Relaxed structures from a DFT study of MeSH adsorbed on fluorinated α-Al2O3(0001), with 15.3 bridging F per nm²

They can include metastable forms and reference structures, such as a clean host or a free molecule. Learned potentials proposed many of the starting structures, and made any amorphous part.

A slab (Al42CF42H4O42S), relaxed in r2SCAN+rVV10 with the first 28 atoms held:
132
Lattice="12.5758 0 0 -6.2879 10.891 0 0 0 27" pbc="T T F"
F 10.91 0.639 5
F 1.387 1.123 5.001
F 3.873 1.349 5.001
F 6.419 2.195 5.001
F 9.472 2.679 5
F -0.618 2.905 5
F 1.928 3.751 5
F 4.981 4.235 5
F 7.466 4.461 5
F -2.563 5.307 5
F 0.489 5.791 5
F 2.975 6.017 5
F 5.521 6.863 5
F -4.002 7.347 5
F -1.516 7.573 5
F 1.03 8.419 5.001
F 4.082 8.903 5
F 6.568 9.129 5
F -3.462 9.975 5
F -0.409 10.459 5
F 2.077 10.684 5
Al 5.391 1.038 5.824
Al 0.899 2.593 5.824
Al 8.984 4.149 5.824
Al 4.492 5.705 5.824
Al 0.001 7.261 5.824
Al -4.49 8.817 5.824
Al 3.594 10.373 5.824
Al 2.696 0.519 6.153
Al 10.78 2.074 6.152
Al 6.289 3.631 6.152
Al 1.797 5.187 6.152
Al -2.694 6.742 6.152
Al 5.39 8.298 6.153
Al 0.9 9.854 6.153
O 4.28 0.077 7.066
O 6.778 0.557 7.066
O 9.605 0.924 7.065
O -0.212 1.632 7.066
O 2.287 2.112 7.066
O 5.113 2.48 7.066
O 7.873 3.188 7.066
O 10.371 3.668 7.066
O 0.622 4.035 7.065
O 3.381 4.744 7.066
O 5.88 5.223 7.065
O 8.707 5.591 7.066
O -1.11 6.3 7.065
O 1.389 6.78 7.067
O 4.215 7.147 7.067
O 6.976 7.856 7.065
O -3.102 8.336 7.065
O -0.276 8.704 7.066
O 2.483 9.411 7.067
O 4.982 9.891 7.066
O -4.767 10.259 7.066
Al 0.001 -0.001 7.881
Al 8.086 1.556 7.88
Al 3.594 3.112 7.88
Al -0.897 4.668 7.879
Al 7.187 6.224 7.88
Al 2.696 7.78 7.89
Al -1.795 9.336 7.879
Al 5.39 1.039 8.425
Al 0.898 2.592 8.425
Al 8.983 4.149 8.425
Al 4.492 5.707 8.426
Al 0.002 7.261 8.425
Al -4.49 8.816 8.425
Al 3.594 10.371 8.426
O 8.361 0.116 9.239
O 11.188 0.482 9.242
O 1.112 0.961 9.242
O 3.87 1.669 9.242
O 6.696 2.04 9.242
O 9.197 2.518 9.242
O -0.622 3.223 9.241
O 2.205 3.593 9.24
O 4.705 4.074 9.242
O 7.464 4.78 9.242
O -2.286 5.15 9.242
O 0.212 5.626 9.237
O 2.972 6.336 9.243
O 5.803 6.706 9.238
O 8.302 7.185 9.241
O -1.518 7.892 9.242
O 1.308 8.261 9.244
O 3.806 8.741 9.245
O 6.566 9.448 9.24
O -3.184 9.818 9.242
O -0.684 10.297 9.24
Al 2.695 0.52 10.163
Al 10.779 2.073 10.163
Al 6.289 3.632 10.163
Al 1.796 5.186 10.155
Al -2.693 6.742 10.161
Al 5.392 8.297 10.161
Al 0.9 9.855 10.156
Al 8.084 1.557 10.475
Al 3.594 3.113 10.475
Al -0.898 4.665 10.472
Al 7.189 6.224 10.475
Al 2.698 7.78 10.498
Al -1.797 9.336 10.473
Al -6.288 10.889 10.477
F 7.053 0.402 11.309
F 9.598 1.242 11.31
F -0.486 1.467 11.311
F 2.566 1.958 11.311
F 5.107 2.801 11.312
F 7.598 3.024 11.311
F -1.926 3.512 11.311
F 0.616 4.352 11.309
F 3.104 4.581 11.311
F 6.16 5.07 11.31
F 8.704 5.91 11.31
F -1.379 6.135 11.312
F 1.646 6.619 11.297
F 4.225 7.45 11.297
F 6.708 7.694 11.307
F -2.82 8.18 11.313
F -0.282 9.024 11.31
F 2.207 9.261 11.303
F 5.26 9.734 11.31
F -4.772 10.578 11.311
F -2.281 10.803 11.311
H 0.342 7.363 13.413
H 0.575 8.977 14.094
C 0.769 7.917 14.246
S 2.575 7.741 14.295
H 2.609 6.402 14.391
H 0.317 7.606 15.185

A slab (Al42CF42H4O42S), relaxed in r2SCAN+rVV10 with the first 28 atoms held:
132
Lattice="12.5758 0 0 -6.2879 10.891 0 0 0 27" pbc="T T F"
F 10.91 0.639 5
F 1.387 1.123 5.001
F 3.873 1.349 5.001
F 6.419 2.195 5.001
F 9.472 2.679 5
F -0.618 2.905 5
F 1.928 3.751 5
F 4.981 4.235 5
F 7.466 4.461 5
F -2.563 5.307 5
F 0.489 5.791 5
F 2.975 6.017 5
F 5.521 6.863 5
F -4.002 7.347 5
F -1.516 7.573 5
F 1.03 8.419 5.001
F 4.082 8.903 5
F 6.568 9.129 5
F -3.462 9.975 5
F -0.409 10.459 5
F 2.077 10.684 5
Al 5.391 1.038 5.824
Al 0.899 2.593 5.824
Al 8.984 4.149 5.824
Al 4.492 5.705 5.824
Al 0.001 7.261 5.824
Al -4.49 8.817 5.824
Al 3.594 10.373 5.824
Al 2.696 0.519 6.153
Al 10.78 2.074 6.152
Al 6.289 3.631 6.152
Al 1.797 5.187 6.152
Al -2.694 6.742 6.152
Al 5.39 8.298 6.153
Al 0.9 9.854 6.153
O 4.28 0.077 7.066
O 6.778 0.557 7.066
O 9.605 0.924 7.065
O -0.212 1.631 7.066
O 2.287 2.112 7.066
O 5.113 2.48 7.066
O 7.873 3.188 7.066
O 10.371 3.668 7.066
O 0.622 4.035 7.065
O 3.381 4.744 7.066
O 5.88 5.223 7.065
O 8.707 5.591 7.066
O -1.11 6.3 7.065
O 1.389 6.78 7.067
O 4.215 7.147 7.067
O 6.976 7.856 7.065
O -3.102 8.336 7.065
O -0.276 8.704 7.066
O 2.483 9.411 7.067
O 4.982 9.891 7.066
O -4.767 10.259 7.066
Al 0.001 -0.001 7.881
Al 8.086 1.556 7.88
Al 3.594 3.112 7.88
Al -0.897 4.668 7.879
Al 7.187 6.224 7.88
Al 2.696 7.78 7.89
Al -1.795 9.336 7.879
Al 5.39 1.039 8.425
Al 0.898 2.592 8.425
Al 8.983 4.149 8.425
Al 4.492 5.707 8.426
Al 0.002 7.261 8.425
Al -4.49 8.816 8.425
Al 3.594 10.371 8.426
O 8.361 0.116 9.239
O 11.188 0.482 9.242
O 1.112 0.961 9.242
O 3.87 1.669 9.242
O 6.696 2.04 9.242
O 9.197 2.518 9.242
O -0.622 3.223 9.241
O 2.205 3.593 9.24
O 4.705 4.074 9.242
O 7.464 4.78 9.242
O -2.286 5.15 9.242
O 0.212 5.626 9.237
O 2.972 6.336 9.243
O 5.803 6.705 9.238
O 8.302 7.185 9.241
O -1.518 7.892 9.242
O 1.308 8.261 9.243
O 3.806 8.741 9.245
O 6.566 9.448 9.241
O -3.184 9.818 9.242
O -0.685 10.297 9.24
Al 2.695 0.519 10.163
Al 10.779 2.073 10.163
Al 6.289 3.632 10.162
Al 1.796 5.185 10.155
Al -2.693 6.742 10.161
Al 5.392 8.297 10.161
Al 0.9 9.855 10.156
Al 8.084 1.557 10.475
Al 3.593 3.113 10.475
Al -0.898 4.665 10.472
Al 7.189 6.224 10.475
Al 2.698 7.78 10.498
Al -1.796 9.336 10.473
Al -6.288 10.889 10.477
F 7.052 0.403 11.308
F 9.598 1.243 11.31
F -0.486 1.468 11.311
F 2.566 1.958 11.311
F 5.107 2.801 11.312
F 7.598 3.025 11.311
F -1.926 3.512 11.311
F 0.616 4.352 11.309
F 3.104 4.581 11.311
F 6.16 5.07 11.311
F 8.704 5.91 11.31
F -1.379 6.135 11.312
F 1.646 6.619 11.296
F 4.225 7.451 11.298
F 6.708 7.694 11.307
F -2.82 8.18 11.313
F -0.282 9.024 11.31
F 2.208 9.261 11.303
F 5.26 9.734 11.31
F -4.772 10.578 11.311
F -2.282 10.803 11.311
H 0.325 7.304 13.397
H 0.518 8.894 14.145
H 2.616 6.361 14.333
S 2.548 7.701 14.294
C 0.739 7.834 14.252
H 0.295 7.472 15.177

A slab (Al42CF42H4O42S), relaxed in r2SCAN+rVV10 with the first 28 atoms held:
132
Lattice="12.5758 0 0 -6.2879 10.891 0 0 0 27" pbc="T T F"
F 10.91 0.639 5
F 1.387 1.123 5.001
F 3.873 1.349 5.001
F 6.419 2.195 5.001
F 9.472 2.679 5
F -0.618 2.905 5
F 1.928 3.751 5
F 4.981 4.235 5
F 7.466 4.461 5
F -2.563 5.307 5
F 0.489 5.791 5
F 2.975 6.017 5
F 5.521 6.863 5
F -4.002 7.347 5
F -1.516 7.573 5
F 1.03 8.419 5.001
F 4.082 8.903 5
F 6.568 9.129 5
F -3.462 9.975 5
F -0.409 10.459 5
F 2.077 10.684 5
Al 5.391 1.038 5.824
Al 0.899 2.593 5.824
Al 8.984 4.149 5.824
Al 4.492 5.705 5.824
Al 0.001 7.261 5.824
Al -4.49 8.817 5.824
Al 3.594 10.373 5.824
Al 2.696 0.519 6.153
Al 10.78 2.075 6.152
Al 6.288 3.631 6.153
Al 1.798 5.186 6.152
Al -2.694 6.742 6.152
Al 5.391 8.298 6.152
Al 0.899 9.854 6.152
O 4.28 0.076 7.066
O 6.779 0.556 7.065
O 9.605 0.924 7.066
O -0.212 1.632 7.065
O 2.287 2.112 7.067
O 5.113 2.48 7.067
O 7.874 3.188 7.066
O 10.372 3.668 7.065
O 0.622 4.036 7.065
O 3.382 4.744 7.067
O 5.88 5.224 7.066
O 8.707 5.592 7.066
O -1.11 6.3 7.066
O 1.388 6.78 7.066
O 4.215 7.148 7.065
O 6.975 7.855 7.066
O -3.103 8.335 7.066
O -0.276 8.703 7.066
O 2.483 9.412 7.066
O 4.982 9.892 7.066
O -4.768 10.258 7.065
Al 0.001 0 7.879
Al 8.085 1.556 7.881
Al 3.594 3.112 7.889
Al -0.897 4.668 7.879
Al 7.187 6.223 7.881
Al 2.696 7.779 7.88
Al -1.796 9.336 7.88
Al 5.391 1.039 8.426
Al 0.901 2.593 8.425
Al 8.983 4.149 8.425
Al 4.492 5.704 8.426
Al 0.001 7.262 8.425
Al -4.491 8.815 8.425
Al 3.594 10.373 8.425
O 8.363 0.113 9.242
O 11.188 0.482 9.242
O 1.11 0.958 9.237
O 3.871 1.669 9.242
O 6.7 2.038 9.239
O 9.199 2.518 9.241
O -0.62 3.224 9.242
O 2.205 3.594 9.243
O 4.705 4.073 9.244
O 7.464 4.781 9.241
O -2.285 5.15 9.242
O 0.214 5.629 9.241
O 2.971 6.339 9.238
O 5.798 6.706 9.242
O 8.299 7.184 9.242
O -1.519 7.892 9.242
O 1.307 8.264 9.241
O 3.808 8.741 9.242
O 6.564 9.446 9.241
O -3.185 9.816 9.24
O -0.685 10.297 9.242
Al 2.695 0.518 10.154
Al 10.781 2.075 10.161
Al 6.289 3.629 10.162
Al 1.799 5.188 10.157
Al -2.694 6.743 10.162
Al 5.39 8.297 10.162
Al 0.899 9.855 10.163
Al 8.086 1.557 10.476
Al 3.595 3.112 10.496
Al -0.897 4.669 10.473
Al 7.186 6.222 10.476
Al 2.694 7.781 10.474
Al -1.796 9.337 10.476
Al -6.288 10.889 10.472
F 7.058 0.402 11.31
F 9.602 1.243 11.311
F -0.482 1.467 11.312
F 2.545 1.951 11.292
F 5.119 2.789 11.302
F 7.605 3.027 11.308
F -1.921 3.512 11.313
F 0.617 4.356 11.313
F 3.109 4.596 11.3
F 6.159 5.068 11.311
F 8.702 5.911 11.311
F -1.383 6.136 11.311
F 1.663 6.627 11.308
F 4.208 7.466 11.31
F 6.7 7.691 11.311
F -2.824 8.181 11.311
F -0.282 9.024 11.312
F 2.209 9.248 11.311
F 5.26 9.736 11.311
F -4.775 10.575 11.31
F -2.287 10.804 11.31
H 1.02 2.725 13.374
H 1.703 1.224 14.008
C 1.57 2.286 14.204
S 3.241 2.985 14.327
H 2.874 4.268 14.478
H 1.022 2.409 15.135

A slab (Al42CF42H4O42S), relaxed in r2SCAN+rVV10 with the first 28 atoms held:
132
Lattice="12.5758 0 0 -6.2879 10.891 0 0 0 27" pbc="T T F"
F 10.91 0.639 5
F 1.387 1.123 5.001
F 3.873 1.349 5.001
F 6.419 2.195 5.001
F 9.472 2.679 5
F -0.618 2.905 5
F 1.928 3.751 5
F 4.981 4.235 5
F 7.466 4.461 5
F -2.563 5.307 5
F 0.489 5.791 5
F 2.975 6.017 5
F 5.521 6.863 5
F -4.002 7.347 5
F -1.516 7.573 5
F 1.03 8.419 5.001
F 4.082 8.903 5
F 6.568 9.129 5
F -3.462 9.975 5
F -0.409 10.459 5
F 2.077 10.684 5
Al 5.391 1.038 5.824
Al 0.899 2.593 5.824
Al 8.984 4.149 5.824
Al 4.492 5.705 5.824
Al 0.001 7.261 5.824
Al -4.49 8.817 5.824
Al 3.594 10.373 5.824
Al 2.696 0.519 6.153
Al 10.78 2.075 6.153
Al 6.289 3.631 6.153
Al 1.797 5.186 6.153
Al -2.693 6.742 6.152
Al 5.391 8.298 6.152
Al 0.899 9.854 6.152
O 4.28 0.076 7.066
O 6.778 0.556 7.066
O 9.605 0.924 7.066
O -0.212 1.632 7.066
O 2.287 2.111 7.065
O 5.113 2.48 7.066
O 7.873 3.188 7.065
O 10.371 3.668 7.067
O 0.622 4.036 7.067
O 3.382 4.744 7.066
O 5.88 5.224 7.066
O 8.707 5.592 7.065
O -1.11 6.3 7.067
O 1.389 6.779 7.066
O 4.215 7.148 7.066
O 6.974 7.856 7.066
O -3.103 8.336 7.065
O -0.276 8.704 7.065
O 2.483 9.411 7.066
O 4.982 9.891 7.066
O -4.768 10.259 7.066
Al 0 0.001 7.881
Al 8.086 1.557 7.881
Al 3.594 3.112 7.88
Al -0.898 4.667 7.889
Al 7.188 6.224 7.88
Al 2.696 7.779 7.879
Al -1.795 9.335 7.879
Al 5.391 1.038 8.425
Al 0.898 2.594 8.426
Al 8.985 4.148 8.426
Al 4.493 5.705 8.425
Al 0 7.259 8.425
Al -4.491 8.818 8.425
Al 3.594 10.373 8.425
O 8.361 0.111 9.242
O 11.189 0.482 9.241
O 1.112 0.962 9.242
O 3.871 1.668 9.242
O 6.697 2.038 9.242
O 9.195 2.514 9.239
O -0.621 3.225 9.243
O 2.209 3.594 9.238
O 4.708 4.073 9.242
O 7.464 4.781 9.242
O -2.286 5.149 9.242
O 0.214 5.629 9.243
O 2.972 6.336 9.241
O 5.799 6.706 9.242
O 8.298 7.186 9.24
O -1.521 7.896 9.237
O 1.307 8.261 9.242
O 3.807 8.74 9.242
O 6.565 9.448 9.242
O -3.185 9.819 9.241
O -0.684 10.297 9.242
Al 2.695 0.52 10.162
Al 10.779 2.075 10.162
Al 6.29 3.63 10.163
Al 1.798 5.184 10.157
Al -2.694 6.743 10.155
Al 5.391 8.298 10.163
Al 0.899 9.854 10.161
Al 0 0.002 10.477
Al 8.086 1.555 10.476
Al 3.596 3.112 10.475
Al -0.898 4.666 10.496
Al 7.188 6.223 10.476
Al 2.697 7.779 10.474
Al -1.797 9.337 10.472
F 7.056 0.399 11.311
F 9.6 1.237 11.308
F -0.486 1.469 11.311
F 2.566 1.959 11.311
F 5.109 2.799 11.311
F 7.6 3.023 11.31
F -1.939 3.509 11.303
F 0.63 4.345 11.3
F 3.112 4.582 11.308
F 6.16 5.069 11.312
F 8.705 5.914 11.31
F -1.378 6.156 11.293
F 1.668 6.624 11.313
F 4.21 7.466 11.311
F 6.702 7.692 11.311
F -2.826 8.183 11.31
F -0.284 9.02 11.312
F 2.207 9.244 11.314
F 5.26 9.736 11.311
F -4.773 10.579 11.311
F -2.282 10.804 11.311
H 0.055 7.097 13.384
H -1.591 7.262 14.008
C -0.606 6.843 14.209
S -0.842 5.048 14.336
H 0.448 4.722 14.509
H -0.231 7.256 15.143
